Relaxed structures: Fm-3m ErSb(100) on Pm-3m RbHgF3(100)

5 cells of ErSb(100) on 5 of RbHgF3(100), with [03-1] along [012]; the film is strained by +4.7% and +4.7% in the plane and −1.2% along its normal. The learned potential PET-MAD placed the film on the substrate, for up to three pairs of terminations. DFT then relaxed up to 6 Å on each side of the interface, with the rest of the substrate held and the rest of the film rigid, and the same atoms of each slab alone.

The interface (20 Er, 75 F, 25 Hg, 25 Rb and 20 Sb atoms), relaxed in r2SCAN+rVV10:
165
Lattice="4.5295 9.059 0 -9.059 4.5295 0 0 0 46.08" pbc="T T F"
F -2.282 2.269 7.102
F -6.812 6.798 7.102
F -2.282 6.798 7.102
F 2.248 6.798 7.102
F -2.282 11.328 7.102
Rb -4.542 4.524 7.524
Rb -0.012 4.524 7.524
Rb -4.542 9.053 7.524
Rb -0.012 9.053 7.524
Rb 4.517 9.053 7.524
Hg -2.272 2.265 9.32
Hg -6.802 6.794 9.32
Hg -2.272 6.794 9.32
Hg 2.257 6.794 9.32
Hg -2.272 11.324 9.32
F -0.007 2.247 9.441
F -6.815 4.529 9.439
F -2.286 4.529 9.439
F 2.244 4.529 9.439
F -4.536 6.776 9.441
F -0.007 6.776 9.441
F -2.286 9.058 9.439
F 2.244 9.058 9.439
F -4.536 11.306 9.441
F -0.007 11.306 9.441
F -2.265 2.267 11.592
F -6.794 6.796 11.592
F -2.265 6.796 11.592
F 2.265 6.796 11.592
F -2.265 11.326 11.592
Rb -4.536 4.522 11.686
Rb -0.007 4.522 11.686
Rb -4.536 9.052 11.686
Rb -0.007 9.052 11.686
Rb 4.523 9.052 11.686
F -4.529 2.265 13.853
Hg -2.265 2.265 13.853
F 0 2.265 13.853
F -6.794 4.529 13.853
F -2.265 4.529 13.853
F 2.265 4.529 13.853
Hg -6.794 6.794 13.853
F -4.529 6.794 13.853
Hg -2.265 6.794 13.853
F 0 6.794 13.853
Hg 2.265 6.794 13.853
F -2.265 9.059 13.853
F 2.265 9.059 13.853
F -4.529 11.324 13.853
Hg -2.265 11.324 13.853
Rb 0 0 16.118
F -2.265 2.265 16.118
Rb -4.529 4.529 16.118
Rb 0 4.529 16.118
F -6.794 6.794 16.118
F -2.265 6.794 16.118
F 2.265 6.794 16.118
Rb -4.529 9.059 16.118
Rb 0 9.059 16.118
F -2.265 11.324 16.118
F -4.529 2.265 18.383
Hg -2.265 2.265 18.383
F 0 2.265 18.383
F -6.794 4.529 18.383
F -2.265 4.529 18.383
F 2.265 4.529 18.383
Hg -6.794 6.794 18.383
F -4.529 6.794 18.383
Hg -2.265 6.794 18.383
F 0 6.794 18.383
Hg 2.265 6.794 18.383
F -2.265 9.059 18.383
F 2.265 9.059 18.383
F -4.529 11.324 18.383
Hg -2.265 11.324 18.383
Rb 0 0 20.648
F -2.265 2.265 20.648
Rb -4.529 4.529 20.648
Rb 0 4.529 20.648
F -6.794 6.794 20.648
F -2.265 6.794 20.648
F 2.265 6.794 20.648
Rb -4.529 9.059 20.648
Rb 0 9.059 20.648
F -2.265 11.324 20.648
F -4.529 2.265 22.913
Hg -2.265 2.265 22.913
F 0 2.265 22.913
F -6.794 4.529 22.913
F -2.265 4.529 22.913
F 2.265 4.529 22.913
Hg -6.794 6.794 22.913
F -4.529 6.794 22.913
Hg -2.265 6.794 22.913
F 0 6.794 22.913
Hg 2.265 6.794 22.913
F -2.265 9.059 22.913
F 2.265 9.059 22.913
F -4.529 11.324 22.913
Hg -2.265 11.324 22.913
Rb -0.01 9.055 24.729
Rb -0.089 4.382 24.858
Rb -4.644 9.22 24.893
Rb -8.936 4.529 24.974
Rb -4.645 4.712 24.951
F -2.677 2.918 25.115
F 2.905 6.977 25.116
F -2.219 6.014 25.161
F -6.695 7.114 25.206
F -2.005 11.113 25.346
F 0.49 6.717 26.078
F -2.374 8.388 26.101
F 2.283 9.665 26.179
F -6.557 4.449 27.046
Hg -3.182 2.396 27.211
Hg -1.516 6.602 27.241
Hg -6.654 7.062 27.309
Hg 2.182 7.606 27.264
F -4.221 11.993 27.258
Hg -2.382 10.262 27.373
F -0.748 3.348 27.46
F -4.148 6.099 27.551
F -6.151 9.611 27.556
F -0.098 9.055 27.681
F 0.17 1.009 27.972
Er -7.634 3.912 28.698
Er -0.752 2.465 29.305
Sb -4.39 3.036 29.505
Er -3.699 6.122 29.544
Er 2.656 5.402 29.572
Sb -0.56 5.732 29.609
Sb 2.808 8.466 29.745
Er -0.232 8.922 29.732
Sb -3.341 9.268 29.677
Sb -6.735 6.843 29.875
Sb -1.008 2.621 32.631
Sb -2.785 12.624 32.623
Er -4.152 3.074 32.672
Sb 2.594 5.346 32.727
Er -0.613 5.807 32.7
Sb -3.739 6.269 32.703
Er 3.087 8.49 32.713
Er -3.243 9.539 32.711
Er -6.923 6.692 32.79
Sb -0.11 8.987 32.786
Sb -4.18 3.093 35.697
Sb -0.556 5.811 35.697
Sb -6.897 6.717 35.697
Sb 3.067 8.529 35.697
Sb -3.274 9.435 35.697
Er -1.007 2.639 35.764
Er 2.617 5.356 35.764
Er -3.725 6.262 35.764
Er -0.101 8.98 35.764
Er -2.819 12.604 35.764
Er -4.184 3.091 38.664
Er -0.56 5.809 38.664
Er -6.901 6.714 38.664
Er 3.064 8.526 38.664
Er -3.278 9.432 38.664
Sb -1.01 2.639 38.883
Sb 2.613 5.356 38.883
Sb -3.728 6.262 38.883
Sb -0.105 8.98 38.883
Sb -2.822 12.604 38.883

The strained slab of Fm-3m ErSb(100) alone (20 Er and 20 Sb atoms), relaxed in r2SCAN+rVV10:
40
Lattice="4.5295 9.059 0 -9.059 4.5295 0 0 0 22.4" pbc="T T F"
Sb -4.178 3.079 6.572
Sb -0.554 5.796 6.572
Sb -6.895 6.703 6.572
Sb 3.069 8.515 6.572
Sb -3.272 9.42 6.572
Er -1.009 2.624 6.806
Er 2.615 5.341 6.806
Er -3.724 6.249 6.806
Er -0.102 8.966 6.806
Er -2.82 12.591 6.806
Sb -1.008 2.624 9.746
Er -4.179 3.076 9.656
Sb 2.616 5.341 9.746
Er -0.555 5.793 9.656
Sb -3.725 6.247 9.746
Er -6.895 6.7 9.656
Er 3.069 8.512 9.656
Sb -0.102 8.965 9.746
Er -3.272 9.417 9.656
Sb -2.819 12.589 9.746
Sb -4.181 3.075 12.702
Sb -0.557 5.792 12.702
Sb -6.899 6.698 12.702
Sb 3.066 8.51 12.702
Sb -3.275 9.416 12.702
Er -1.008 2.62 12.769
Er 2.616 5.338 12.769
Er -3.726 6.244 12.769
Er -0.102 8.961 12.769
Er -2.82 12.585 12.769
Er -4.185 3.072 15.669
Er -0.561 5.79 15.669
Er -6.902 6.696 15.669
Er 3.062 8.508 15.669
Er -3.279 9.414 15.669
Sb -1.012 2.62 15.888
Sb 2.612 5.338 15.888
Sb -3.729 6.244 15.888
Sb -0.106 8.961 15.888
Sb -2.823 12.585 15.888

The interface (20 Er, 75 F, 25 Hg, 25 Rb and 20 Sb atoms), relaxed in r2SCAN+rVV10:
165
Lattice="4.5295 9.059 0 -9.059 4.5295 0 0 0 46.08" pbc="T T F"
Hg -2.271 2.261 6.564
F -0.005 2.257 6.646
F -6.8 4.522 6.633
F -2.271 4.522 6.633
F 2.259 4.522 6.633
Hg -6.8 6.791 6.564
F -4.535 6.787 6.646
Hg -2.271 6.791 6.564
F -0.006 6.786 6.646
Hg 2.259 6.791 6.564
F -2.271 9.052 6.633
F 2.259 9.052 6.633
F -4.535 11.316 6.646
Hg -2.271 11.32 6.564
F -0.005 11.316 6.646
Rb -4.535 4.523 8.8
Rb -0.006 4.523 8.8
Rb -4.535 9.052 8.8
Rb -0.006 9.052 8.8
Rb 4.524 9.052 8.8
F -2.27 2.259 8.864
F -6.8 6.789 8.864
F -2.27 6.789 8.864
F 2.259 6.789 8.864
F -2.27 11.318 8.864
F -4.529 2.265 11.115
Hg -2.265 2.265 11.115
F 0 2.265 11.115
F -6.794 4.529 11.115
F -2.265 4.529 11.115
F 2.265 4.529 11.115
Hg -6.794 6.794 11.115
F -4.529 6.794 11.115
Hg -2.265 6.794 11.115
F 0 6.794 11.115
Hg 2.265 6.794 11.115
F -2.265 9.059 11.115
F 2.265 9.059 11.115
F -4.529 11.324 11.115
Hg -2.265 11.324 11.115
Rb 0 0 13.38
F -2.265 2.265 13.38
Rb -4.529 4.529 13.38
Rb 0 4.529 13.38
F -6.794 6.794 13.38
F -2.265 6.794 13.38
F 2.265 6.794 13.38
Rb -4.529 9.059 13.38
Rb 0 9.059 13.38
F -2.265 11.324 13.38
F -4.529 2.265 15.645
Hg -2.265 2.265 15.645
F 0 2.265 15.645
F -6.794 4.529 15.645
F -2.265 4.529 15.645
F 2.265 4.529 15.645
Hg -6.794 6.794 15.645
F -4.529 6.794 15.645
Hg -2.265 6.794 15.645
F 0 6.794 15.645
Hg 2.265 6.794 15.645
F -2.265 9.059 15.645
F 2.265 9.059 15.645
F -4.529 11.324 15.645
Hg -2.265 11.324 15.645
Rb 0 0 17.909
F -2.265 2.265 17.909
Rb -4.529 4.529 17.909
Rb 0 4.529 17.909
F -6.794 6.794 17.909
F -2.265 6.794 17.909
F 2.265 6.794 17.909
Rb -4.529 9.059 17.909
Rb 0 9.059 17.909
F -2.265 11.324 17.909
F -4.529 2.265 20.174
Hg -2.265 2.265 20.174
F 0 2.265 20.174
F -6.794 4.529 20.174
F -2.265 4.529 20.174
F 2.265 4.529 20.174
Hg -6.794 6.794 20.174
F -4.529 6.794 20.174
Hg -2.265 6.794 20.174
F 0 6.794 20.174
Hg 2.265 6.794 20.174
F -2.265 9.059 20.174
F 2.265 9.059 20.174
F -4.529 11.324 20.174
Hg -2.265 11.324 20.174
Rb -4.497 4.574 22.247
Rb -4.527 13.584 22.166
Rb -0.044 4.549 22.251
Rb -4.506 9.014 22.251
Rb -0.019 9.022 22.251
F -2.327 6.762 22.393
F -2.345 1.941 22.457
F 2.598 6.709 22.454
F -7.101 6.898 22.461
F -2.166 11.661 22.457
F -2.353 4.445 24.441
F 0.082 6.702 24.405
F -2.159 9.139 24.42
F -4.611 6.895 24.46
Hg -2.261 6.794 24.575
Hg -2.339 2.175 24.757
Hg 2.355 6.713 24.751
Hg -6.881 6.866 24.762
Hg -2.183 11.41 24.751
F -0.083 2.226 25.207
F -6.827 4.613 25.213
F 2.302 8.968 25.191
F -4.434 11.355 25.198
F 2.265 4.528 25.35
F 0.001 11.319 25.356
Rb -0.349 4.634 26.624
Rb -4.416 4.881 26.628
Rb -0.096 8.699 26.621
Rb -4.166 8.955 26.623
F -2.25 6.796 26.739
Rb 4.525 9.051 26.788
F -2.552 3.589 28.091
F 0.954 6.49 28.089
F -5.451 7.094 28.092
F -1.95 9.993 28.09
Er -2.67 3.586 30.112
Er 0.957 6.368 30.11
Er -5.451 7.213 30.113
Er -1.825 9.995 30.111
Sb 0.471 3.1 30.182
Sb -5.938 4.072 30.183
Sb -2.247 6.791 30.207
Sb 1.444 9.509 30.181
Sb -4.966 10.482 30.183
Er -9.04 4.526 30.516
Er 0.478 3.207 33.217
Er -5.828 4.064 33.218
Er -2.246 6.789 33.224
Er 1.335 9.513 33.217
Er -4.971 10.37 33.217
Sb -2.696 3.623 33.3
Sb 0.92 6.339 33.299
Sb -5.412 7.239 33.3
Sb -1.797 9.955 33.299
Sb -9.041 4.524 33.391
Sb 0.47 3.165 36.267
Er -2.698 3.616 36.334
Sb -5.871 4.071 36.267
Er -9.039 4.522 36.334
Er 0.926 6.334 36.334
Sb -2.247 6.789 36.267
Er -5.416 7.24 36.334
Sb 1.376 9.506 36.267
Er -1.792 9.958 36.334
Sb -4.965 10.412 36.267
Er 0.467 3.163 39.234
Er -5.875 4.069 39.234
Er -2.251 6.786 39.234
Er 1.372 9.504 39.234
Er -4.969 10.41 39.234
Sb -2.702 3.616 39.453
Sb -9.043 4.522 39.453
Sb 0.922 6.334 39.453
Sb -5.419 7.24 39.453
Sb -1.796 9.958 39.453
